Relaxed crystal structures

SrPt2As2 (P21/c), relaxed in r2SCAN:
{"group": "P2_1/c", "cell": {"a": 9.934, "b": 4.525, "c": 8.908, "beta": 90.67}, "sites": [["Sr", "4e", 0.2469, 0.238, 0.1269], ["Pt", "4e", 0.1186, 0.7467, 0.374], ["Pt", "4e", 0.4985, 0.6676, 0.1423], ["As", "4e", -0.0011, 0.7444, 0.1232], ["As", "4e", 0.3718, 0.7006, 0.3867]]}

SrPt2Cd4 (P42/mnm), relaxed in r2SCAN:
{"group": "P4_2/mnm", "cell": {"a": 8.286, "c": 4.471}, "sites": [["Sr", "2b", 0, 0, 0.5], ["Pt", "4f", 0.2193, 0.2193, 0], ["Cd", "8i", 0.3426, 0.9085, 0]]}

Li3SrMg4Pt2 (R-3m), relaxed in r2SCAN:
{"group": "R-3m", "cell": {"a": 4.578, "c": 32.447}, "sites": [["Li", "3a", 0, 0, 0], ["Mg", "6c", 0, 0, 0.308], ["Pt", "6c", 0, 0, 0.3928], ["Mg", "6c", 0, 0, 0.082], ["Li", "6c", 0, 0, 0.2281], ["Sr", "3b", 0, 0, 0.5]]}

Li2SrMg2Pt (P-3m1), relaxed in r2SCAN:
{"group": "P-3m1", "cell": {"a": 4.519, "c": 24.442}, "sites": [["Pt", "1a", 0, 0, 0], ["Mg", "2d", "1/3", "2/3", 0.0386], ["Li", "2d", "1/3", "2/3", 0.9264], ["Mg", "2c", 0, 0, 0.1133], ["Pt", "2d", "1/3", "2/3", 0.1512], ["Mg", "2d", "1/3", "2/3", 0.8149], ["Li", "2c", 0, 0, 0.2275], ["Li", "2d", "1/3", "2/3", 0.2564], ["Sr", "2d", "1/3", "2/3", 0.6437], ["Sr", "1b", 0, 0, 0.5]]}

Li2SrMg2Pt (P-3m1), relaxed in PBEsol:
{"group": "P-3m1", "cell": {"a": 4.492, "c": 24.095}, "sites": [["Pt", "1a", 0, 0, 0], ["Mg", "2d", "1/3", "2/3", 0.0389], ["Li", "2d", "1/3", "2/3", 0.9248], ["Mg", "2c", 0, 0, 0.1147], ["Pt", "2d", "1/3", "2/3", 0.1534], ["Mg", "2d", "1/3", "2/3", 0.8114], ["Li", "2c", 0, 0, 0.2299], ["Li", "2d", "1/3", "2/3", 0.2603], ["Sr", "2d", "1/3", "2/3", 0.6413], ["Sr", "1b", 0, 0, 0.5]]}

Li7Sr4Pt4Al8 (R-3m), relaxed in r2SCAN:
{"group": "R-3m", "cell": {"a": 4.286, "c": 94.256}, "sites": [["Li", "3a", 0, 0, 0], ["Al", "6c", 0, 0, 0.3425], ["Pt", "6c", 0, 0, 0.6853], ["Al", "6c", 0, 0, 0.0278], ["Li", "6c", 0, 0, 0.3699], ["Al", "6c", 0, 0, 0.7132], ["Pt", "6c", 0, 0, 0.0554], ["Al", "6c", 0, 0, 0.3974], ["Li", "6c", 0, 0, 0.7411], ["Li", "6c", 0, 0, 0.0832], ["Sr", "6c", 0, 0, 0.4434], ["Sr", "6c", 0, 0, 0.8145]]}
